Relaxed structures from a DFT study of Co(cyclo[CCHCHCHCH])(CO)2 adsorbed on Co/Si-terminated CoSi2(110)

They can include metastable forms and reference structures, such as a clean host or a free molecule. Learned potentials proposed many of the starting structures, and made any amorphous part.

A slab (C7Co41H4O2Si80), relaxed in rev-vdW-DF2 with the first 72 atoms held:
134
Lattice="13.1029 0 0 -4.3676 12.3535 0 0 0 25" pbc="T T F"
Co 0 0 6
Co 6.551 0 6
Si 2.184 0.772 6
Si 8.735 0.772 6
Si 0 2.316 6
Si 6.551 2.316 6
Co 2.184 3.088 6
Co 8.735 3.088 6
Si 4.368 3.861 6
Si 10.919 3.861 6
Si 2.184 5.405 6
Si 8.735 5.405 6
Co -2.184 6.177 6
Co 4.368 6.177 6
Si 0 6.949 6
Si 6.551 6.949 6
Si -2.184 8.493 6
Si 4.368 8.493 6
Co 0 9.265 6
Co 6.552 9.265 6
Si 2.184 10.037 6
Si 8.735 10.037 6
Si 0 11.581 6
Si 6.551 11.581 6
Co 3.276 0 7.891
Co 9.827 0 7.891
Si 5.46 0.772 7.891
Si 12.011 0.772 7.891
Si 3.276 2.316 7.891
Si 9.827 2.316 7.891
Co -1.092 3.088 7.891
Co 5.459 3.088 7.891
Si 1.092 3.861 7.891
Si 7.643 3.861 7.891
Si -1.092 5.405 7.891
Si 5.46 5.405 7.891
Co 1.092 6.177 7.891
Co 7.643 6.177 7.891
Si 3.276 6.949 7.891
Si 9.827 6.949 7.891
Si 1.092 8.493 7.891
Si 7.643 8.493 7.891
Co -3.276 9.265 7.891
Co 3.276 9.265 7.891
Si -1.092 10.037 7.891
Si 5.46 10.037 7.891
Si -3.276 11.581 7.891
Si 3.276 11.581 7.891
Co 0 0 9.783
Co 6.551 0 9.783
Si 2.184 0.772 9.783
Si 8.735 0.772 9.783
Si 0 2.316 9.783
Si 6.551 2.316 9.783
Co 2.184 3.088 9.783
Co 8.735 3.088 9.783
Si 4.368 3.861 9.783
Si 10.919 3.861 9.783
Si 2.184 5.405 9.783
Si 8.735 5.405 9.783
Co -2.184 6.177 9.783
Co 4.368 6.177 9.783
Si 0 6.949 9.783
Si 6.551 6.949 9.783
Si -2.184 8.493 9.783
Si 4.368 8.493 9.783
Co 0 9.265 9.783
Co 6.552 9.265 9.783
Si 2.184 10.037 9.783
Si 8.735 10.037 9.783
Si 0 11.581 9.783
Si 6.551 11.581 9.783
Co 5.445 3.086 11.612
Co 7.649 6.178 11.626
Co 3.281 9.263 11.626
Co -1.088 12.343 11.624
Co 5.466 12.328 11.641
Si 5.473 0.762 11.699
Si 12.02 0.759 11.698
Si 3.268 2.307 11.687
Si 9.804 2.285 11.665
Co 11.994 3.104 11.742
Si 1.107 3.846 11.692
Si 7.626 3.849 11.667
Si -1.145 5.401 11.711
Si 5.46 5.408 11.69
Co 1.08 6.189 11.742
Si 9.835 6.942 11.685
Si 3.311 6.954 11.697
Si 7.639 8.503 11.694
Si 1.101 8.553 11.692
Co -3.254 9.283 11.667
Si -1.045 10.028 11.736
Si 5.474 10.009 11.708
Si -3.284 11.606 11.702
Si 3.265 11.589 11.692
Si 2.325 5.331 13.439
Si -0.064 7.069 13.405
Si 8.746 0.752 13.538
Si 0.079 2.271 13.482
Si 6.5 2.322 13.54
Co 8.688 3.048 13.504
Si 8.71 5.361 13.501
Si 6.618 6.93 13.537
Si 2.264 10.041 13.537
Si 8.714 10.033 13.537
Si -0.023 11.639 13.543
Si 6.537 11.585 13.541
Si 2.229 0.716 13.571
Co 2.231 3.057 13.568
Si 4.444 3.828 13.571
Si 10.844 3.82 13.633
Co 4.423 6.184 13.576
Co 10.887 6.223 13.614
Si -2.279 8.522 13.554
Si 4.336 8.514 13.562
Co 6.547 9.248 13.585
Co 8.734 12.34 13.585
Co 2.189 12.352 13.575
Co 0.092 9.321 13.713
C 11.291 4.827 15.146
H 0.373 5.32 15.083
Co -1.103 7.857 15.348
C -0.614 5.61 15.461
C 0.15 9.095 15.789
C 10.462 4.909 16.343
H 9.482 4.442 16.435
C -2.401 8.384 16.401
O 0.745 9.662 16.625
C -0.778 6.202 16.759
O 9.865 8.752 17.106
C 11.08 5.679 17.292
H 0.048 6.568 17.369
H 10.681 5.921 18.276

A slab (C7Co41H4O2Si80), relaxed in rev-vdW-DF2 with the first 72 atoms held:
134
Lattice="13.1029 0 0 -4.3676 12.3535 0 0 0 25" pbc="T T F"
Co 0 0 6
Co 6.551 0 6
Si 2.184 0.772 6
Si 8.735 0.772 6
Si 0 2.316 6
Si 6.551 2.316 6
Co 2.184 3.088 6
Co 8.735 3.088 6
Si 4.368 3.861 6
Si 10.919 3.861 6
Si 2.184 5.405 6
Si 8.735 5.405 6
Co -2.184 6.177 6
Co 4.368 6.177 6
Si 0 6.949 6
Si 6.551 6.949 6
Si -2.184 8.493 6
Si 4.368 8.493 6
Co 0 9.265 6
Co 6.552 9.265 6
Si 2.184 10.037 6
Si 8.735 10.037 6
Si 0 11.581 6
Si 6.551 11.581 6
Co 3.276 0 7.891
Co 9.827 0 7.891
Si 5.46 0.772 7.891
Si 12.011 0.772 7.891
Si 3.276 2.316 7.891
Si 9.827 2.316 7.891
Co -1.092 3.088 7.891
Co 5.459 3.088 7.891
Si 1.092 3.861 7.891
Si 7.643 3.861 7.891
Si -1.092 5.405 7.891
Si 5.46 5.405 7.891
Co 1.092 6.177 7.891
Co 7.643 6.177 7.891
Si 3.276 6.949 7.891
Si 9.827 6.949 7.891
Si 1.092 8.493 7.891
Si 7.643 8.493 7.891
Co -3.276 9.265 7.891
Co 3.276 9.265 7.891
Si -1.092 10.037 7.891
Si 5.46 10.037 7.891
Si -3.276 11.581 7.891
Si 3.276 11.581 7.891
Co 0 0 9.783
Co 6.551 0 9.783
Si 2.184 0.772 9.783
Si 8.735 0.772 9.783
Si 0 2.316 9.783
Si 6.551 2.316 9.783
Co 2.184 3.088 9.783
Co 8.735 3.088 9.783
Si 4.368 3.861 9.783
Si 10.919 3.861 9.783
Si 2.184 5.405 9.783
Si 8.735 5.405 9.783
Co -2.184 6.177 9.783
Co 4.368 6.177 9.783
Si 0 6.949 9.783
Si 6.551 6.949 9.783
Si -2.184 8.493 9.783
Si 4.368 8.493 9.783
Co 0 9.265 9.783
Co 6.552 9.265 9.783
Si 2.184 10.037 9.783
Si 8.735 10.037 9.783
Si 0 11.581 9.783
Si 6.551 11.581 9.783
Co 9.868 0.011 11.63
Co 5.434 3.096 11.638
Co 11.999 3.097 11.597
Co 1.095 6.135 11.63
Co 7.647 6.174 11.633
Co 9.811 9.287 11.638
Si 5.49 0.775 11.712
Si 12.045 0.768 11.735
Si 3.271 2.349 11.697
Si 9.81 2.338 11.716
Si 1.107 3.83 11.735
Si 7.638 3.85 11.705
Si -1.119 5.413 11.716
Si 5.449 5.415 11.695
Si 3.276 6.929 11.691
Si 9.835 6.957 11.705
Si 1.089 8.458 11.678
Si 7.63 8.499 11.695
Co 3.269 9.27 11.68
Si -1.084 10.007 11.712
Si 5.479 10.044 11.691
Si -3.308 11.575 11.697
Si 3.308 11.596 11.678
Co -1.059 12.33 11.692
Si 2.143 0.802 13.295
Co 6.642 0.023 13.527
Si -0.177 2.441 13.536
Si 4.414 8.461 13.509
Co 0.007 9.171 13.528
Si 8.824 0.766 13.575
Si 6.523 2.348 13.552
Co 8.727 3.102 13.582
Si 4.342 3.825 13.561
Si 10.933 3.851 13.597
Si 2.147 5.386 13.57
Si 8.695 5.433 13.555
Co 4.351 6.15 13.553
Co 10.903 6.181 13.582
Si 0.036 6.867 13.575
Si 6.558 6.944 13.554
Si -2.224 8.51 13.553
Co 6.572 9.29 13.552
Si 2.132 10.073 13.552
Si 8.762 10.074 13.562
Si 0.05 11.544 13.631
Si 6.558 11.623 13.57
Co 0.017 0.146 13.807
Co 2.051 3.025 13.805
C -0.725 12.097 15.305
Co 1.916 0.966 15.453
C -0.072 0.615 15.621
C 1.577 2.955 15.619
H 4.641 1.713 15.734
H -2.25 10.505 15.763
C 3.917 0.957 16.033
C -1.774 11.443 16.047
O 12.347 0.68 16.577
O 1.283 3.58 16.571
C 3.084 1.02 17.201
C -2.1 12.221 17.211
H 3.064 1.833 17.923
H -2.869 11.979 17.941

A slab (C7Co41H4O2Si80), relaxed in rev-vdW-DF2 with the first 72 atoms held:
134
Lattice="13.1029 0 0 -4.3676 12.3535 0 0 0 25" pbc="T T F"
Co 0 0 6
Co 6.551 0 6
Si 2.184 0.772 6
Si 8.735 0.772 6
Si 0 2.316 6
Si 6.551 2.316 6
Co 2.184 3.088 6
Co 8.735 3.088 6
Si 4.368 3.861 6
Si 10.919 3.861 6
Si 2.184 5.405 6
Si 8.735 5.405 6
Co -2.184 6.177 6
Co 4.368 6.177 6
Si 0 6.949 6
Si 6.551 6.949 6
Si -2.184 8.493 6
Si 4.368 8.493 6
Co 0 9.265 6
Co 6.552 9.265 6
Si 2.184 10.037 6
Si 8.735 10.037 6
Si 0 11.581 6
Si 6.551 11.581 6
Co 3.276 0 7.891
Co 9.827 0 7.891
Si 5.46 0.772 7.891
Si 12.011 0.772 7.891
Si 3.276 2.316 7.891
Si 9.827 2.316 7.891
Co -1.092 3.088 7.891
Co 5.459 3.088 7.891
Si 1.092 3.861 7.891
Si 7.643 3.861 7.891
Si -1.092 5.405 7.891
Si 5.46 5.405 7.891
Co 1.092 6.177 7.891
Co 7.643 6.177 7.891
Si 3.276 6.949 7.891
Si 9.827 6.949 7.891
Si 1.092 8.493 7.891
Si 7.643 8.493 7.891
Co -3.276 9.265 7.891
Co 3.276 9.265 7.891
Si -1.092 10.037 7.891
Si 5.46 10.037 7.891
Si -3.276 11.581 7.891
Si 3.276 11.581 7.891
Co 0 0 9.783
Co 6.551 0 9.783
Si 2.184 0.772 9.783
Si 8.735 0.772 9.783
Si 0 2.316 9.783
Si 6.551 2.316 9.783
Co 2.184 3.088 9.783
Co 8.735 3.088 9.783
Si 4.368 3.861 9.783
Si 10.919 3.861 9.783
Si 2.184 5.405 9.783
Si 8.735 5.405 9.783
Co -2.184 6.177 9.783
Co 4.368 6.177 9.783
Si 0 6.949 9.783
Si 6.551 6.949 9.783
Si -2.184 8.493 9.783
Si 4.368 8.493 9.783
Co 0 9.265 9.783
Co 6.552 9.265 9.783
Si 2.184 10.037 9.783
Si 8.735 10.037 9.783
Si 0 11.581 9.783
Si 6.551 11.581 9.783
Co -1.094 3.098 11.617
Co 1.118 6.175 11.616
Co 9.813 9.268 11.619
Co -1.09 12.322 11.645
Co 5.47 12.332 11.624
Si 5.457 0.75 11.689
Si 12.029 0.771 11.697
Si 3.252 2.284 11.672
Si 9.842 2.295 11.661
Si 1.096 3.851 11.678
Si 7.663 3.855 11.688
Si -1.078 5.421 11.693
Si 5.415 5.415 11.718
Si 3.303 6.935 11.696
Si 9.87 6.963 11.7
Si 1.073 8.488 11.693
Si 7.634 8.547 11.708
Co 3.28 9.286 11.655
Si -1.091 9.997 11.71
Si 5.501 10.021 11.727
Si -3.293 11.593 11.693
Si 3.274 11.605 11.698
Co 5.436 3.106 11.759
Co 7.635 6.193 11.753
Si 6.675 2.216 13.418
Si 2.193 0.765 13.539
Si -0.029 2.334 13.537
Co 8.82 3.048 13.52
Co 2.166 3.064 13.53
Si 8.892 5.349 13.452
Si 2.165 5.371 13.504
Si 6.512 7.055 13.468
Si 4.245 8.548 13.525
Si 2.12 10.015 13.528
Si 8.81 10.052 13.55
Si -0.015 11.553 13.539
Co 0.005 0.013 13.571
Si 8.786 0.706 13.595
Si 11.013 3.857 13.581
Co -2.107 6.218 13.581
Co 4.393 6.269 13.647
Si 0.123 6.882 13.574
Si -2.269 8.548 13.583
Co -0.034 9.201 13.587
Si 6.54 11.653 13.55
Co 2.18 12.313 13.569
Si 4.31 3.835 13.67
Co 6.627 9.308 13.742
C 5.032 4.814 15.095
H 7.197 4.194 15.289
Co 5.287 8.072 15.415
C 6.4 4.868 15.596
C 6.755 9.267 15.646
C 4.315 5.83 15.843
H 3.238 5.845 16.006
C 4.248 9.024 16.44
C 6.521 5.856 16.562
O 7.342 9.671 16.582
C 5.241 6.478 16.757
H 7.43 6.109 17.107
O 3.565 9.657 17.124
H 4.934 6.892 17.718
